Relaxed structures from a DFT study of these cases:
- a full inhibitor layer of hexanethiol (bound by HexSH → C6H13S* + ½ H2) on bare Ru(0001)
- an inhibitor layer of hexanethiol (bound by HexSH → C6H13S* + ½ H2) on bare Ru(0001)

They can include metastable forms and reference structures, such as a clean host or a free molecule. Learned potentials proposed many of the starting structures, and made any amorphous part.

A slab (C48H104Ru100S8), relaxed in r2SCAN+rVV10 with the first 50 atoms held:
260
Lattice="13.485 0 0 -6.7425 11.6784 0 0 0 30" pbc="T T F"
Ru 0 1.557 6
Ru 2.697 1.557 6
Ru 5.394 1.557 6
Ru 8.091 1.557 6
Ru 10.788 1.557 6
Ru -1.349 3.893 6
Ru 1.348 3.893 6
Ru 4.045 3.893 6
Ru 6.742 3.893 6
Ru 9.439 3.893 6
Ru -2.697 6.229 6
Ru 0 6.229 6
Ru 2.697 6.229 6
Ru 5.394 6.229 6
Ru 8.091 6.229 6
Ru -4.046 8.564 6
Ru -1.349 8.564 6
Ru 1.348 8.564 6
Ru 4.045 8.564 6
Ru 6.742 8.564 6
Ru -5.394 10.9 6
Ru -2.697 10.9 6
Ru 0 10.9 6
Ru 2.697 10.9 6
Ru 5.394 10.9 6
Ru 1.348 0.779 8.126
Ru 4.045 0.779 8.126
Ru 6.742 0.779 8.126
Ru 9.439 0.779 8.126
Ru 12.136 0.779 8.126
Ru 0 3.114 8.126
Ru 2.697 3.114 8.126
Ru 5.394 3.114 8.126
Ru 8.091 3.114 8.126
Ru 10.788 3.114 8.126
Ru -1.349 5.45 8.126
Ru 1.348 5.45 8.126
Ru 4.045 5.45 8.126
Ru 6.742 5.45 8.126
Ru 9.439 5.45 8.126
Ru -2.697 7.786 8.126
Ru 0 7.786 8.126
Ru 2.697 7.786 8.126
Ru 5.394 7.786 8.126
Ru 8.091 7.786 8.126
Ru -4.046 10.121 8.126
Ru -1.349 10.121 8.126
Ru 1.348 10.121 8.126
Ru 4.045 10.121 8.126
Ru 6.742 10.121 8.126
Ru 8.093 1.549 10.226
Ru 2.688 1.558 10.238
Ru 4.039 3.893 10.243
Ru 6.736 3.896 10.243
Ru 9.435 3.911 10.247
Ru -2.708 6.228 10.231
Ru 5.395 6.234 10.239
Ru -1.35 8.558 10.249
Ru 1.348 8.56 10.236
Ru 4.037 8.556 10.24
Ru 6.731 8.564 10.244
Ru -5.395 10.909 10.233
Ru -2.697 10.9 10.247
Ru 2.696 10.905 10.239
Ru 5.405 10.893 10.242
Ru 0.005 1.567 10.251
Ru 5.393 1.562 10.252
Ru 10.783 1.559 10.256
Ru -1.357 3.899 10.279
Ru 1.348 3.884 10.253
Ru -0.002 6.215 10.251
Ru 2.698 6.23 10.257
Ru 8.127 6.206 10.286
Ru -4.043 8.562 10.255
Ru 0.012 10.898 10.251
Ru 9.469 0.74 12.303
Ru 1.344 0.826 12.331
Ru 4.098 0.772 12.288
Ru 6.742 0.802 12.321
Ru 12.125 0.827 12.317
Ru 0.011 3.122 12.303
Ru 2.693 3.118 12.342
Ru 5.409 3.116 12.301
Ru 8.075 3.087 12.284
Ru 10.829 3.099 12.312
Ru 1.325 5.416 12.281
Ru 4.025 5.437 12.322
Ru 6.706 5.466 12.318
Ru -2.693 7.83 12.314
Ru 0.023 7.783 12.306
Ru 2.727 7.767 12.324
Ru 5.418 7.77 12.295
Ru 8.058 7.803 12.313
Ru -4.039 10.114 12.324
Ru -1.385 10.123 12.314
Ru 1.356 10.102 12.313
Ru 4.047 10.119 12.303
Ru 6.753 10.123 12.302
Ru -1.28 5.422 12.36
Ru 9.423 5.398 12.582
S -2.556 6.404 14.023
S -5.435 10.943 14.016
S 5.423 0.048 14.113
S 6.734 6.978 14.148
S 1.263 8.611 14.075
S 4.08 11.604 14.097
S 9.05 3.726 14.214
S 3.735 4.086 14.197
H 4.511 7.432 15.048
H 1.633 4.813 15.147
H 6.889 4.184 15.161
H 8.802 0.121 15.363
H 3.525 0.664 15.44
H -0.582 9.161 15.441
C 5.514 7.514 15.472
C 9.855 0.201 15.646
C 4.598 0.719 15.633
C 7.878 4.08 15.61
C 2.641 4.716 15.563
H 5.726 8.573 15.647
H 4.882 1.774 15.673
C 0.465 8.986 15.701
H 3.012 5.712 15.819
C -2.905 6.566 15.831
C -5.799 11.005 15.825
H 10.063 1.237 15.919
H 9.497 6.719 15.886
H 6.594 11.026 15.884
H 8.171 5.048 16.023
H 7.996 8.894 16.046
H 0.895 9.933 16.036
H 10.727 4.446 16.121
H -2.413 7.493 16.138
H 1.329 0.282 16.193
H 7.595 2.045 16.237
H 2.307 2.792 16.448
H 0.254 6.95 16.358
H 3.262 9.885 16.435
H 5.437 5.624 16.47
H -4.106 9.869 16.495
H -1.34 5.333 16.626
C -2.436 5.363 16.626
C -5.2 9.82 16.557
C 7.92 2.999 16.67
C 2.689 3.775 16.75
C 5.69 6.663 16.71
C 0.621 7.906 16.749
H -1.963 10.564 16.726
C 3.476 10.912 16.756
C -1.751 11.629 16.876
H 6.074 0.027 17.036
H 8.952 2.855 17.008
H 3.737 3.622 17.041
H 6.746 6.659 17.006
H 1.684 7.761 16.98
H 4.552 10.959 16.959
H 5.997 3.39 17.57
H 3.785 7.157 17.592
H 0.851 4.395 17.689
H -1.209 8.372 17.786
H 1.624 11.279 17.789
H 3.163 0.434 17.9
C 7.053 3.363 17.871
C 4.844 7.145 17.883
C 1.911 4.295 17.953
H 9.424 5.394 18.038
C -0.137 8.298 18.016
H 6.736 9.735 18.043
C 7.833 9.779 18.013
C 2.697 11.254 18.023
C 4.241 0.443 18.109
C -2.964 5.37 18.057
H 5.1 8.184 18.121
H 7.295 4.386 18.189
H 2.26 5.306 18.2
H 9.695 0.596 18.335
H 4.499 1.491 18.304
H 10.709 3.24 18.319
H 8.142 7.666 18.29
H 0.169 9.309 18.317
H -5.375 10.717 18.511
H -2.652 6.289 18.569
H 6.917 1.414 18.796
C 8.402 8.604 18.796
H -3.986 8.652 18.787
H -1.405 4.154 18.902
C 10.984 4.158 18.855
H 4.746 5.243 18.887
H -0.242 6.337 18.911
H 2.687 9.274 18.877
H 1.669 2.4 18.952
C 7.23 2.431 19.062
C 5.023 6.278 19.122
H -2.458 10.231 19.128
C 2.057 3.402 19.179
C 0.054 7.355 19.194
C 2.926 10.3 19.187
H 8.298 2.359 19.305
C -2.222 11.28 19.345
H 3.125 3.266 19.399
H 6.087 6.249 19.392
H 1.122 7.298 19.444
H 3.991 10.295 19.457
H -1.146 11.3 19.566
H 3.153 6.775 20.044
H 5.394 2.901 20.076
H 1.031 10.663 20.122
H 0.301 4.107 20.19
H 9.318 4.108 20.211
H -1.797 7.829 20.169
H 6.812 8.482 20.234
C 7.907 8.55 20.236
H 2.673 0.054 20.343
C 6.469 2.901 20.295
C 10.414 4.109 20.266
C 4.215 6.76 20.318
C 1.361 3.953 20.415
C -0.73 7.797 20.423
C 2.091 10.671 20.406
H 10.619 1.967 20.537
H 6.729 3.946 20.498
H 8.249 6.43 20.542
H 4.479 7.8 20.54
C 3.745 0.047 20.577
H 1.764 4.947 20.641
H 9.055 0.027 20.693
H -0.455 8.829 20.672
H -5.334 9.494 20.738
H 4.006 1.084 20.814
H -2.802 5.027 20.799
C 10.893 2.894 21.049
C 8.493 7.384 21.018
H -3.901 7.453 21.063
H -1.504 2.9 21.155
H 2.083 8.712 21.333
H 6.508 1.006 21.352
H 1.077 2.065 21.443
H 4.156 4.856 21.354
H -0.796 5.871 21.422
C 6.749 2.056 21.529
C 1.499 3.055 21.635
C 4.415 5.899 21.557
C -0.517 6.905 21.638
C 2.309 9.748 21.596
H -3.023 9.803 21.58
H 7.807 2.108 21.801
C -2.74 10.839 21.787
H 2.55 2.914 21.904
H 5.459 5.92 21.881
H 0.534 6.9 21.941
H 3.348 9.782 21.934
H 8.12 7.352 22.043
H 10.462 2.862 22.052
H -1.68 10.839 22.055
H 6.166 2.393 22.389
H 3.798 6.241 22.39
H 1.674 10.024 22.44
H 0.987 3.475 22.504
H -1.108 7.243 22.491
H -3.304 11.172 22.66
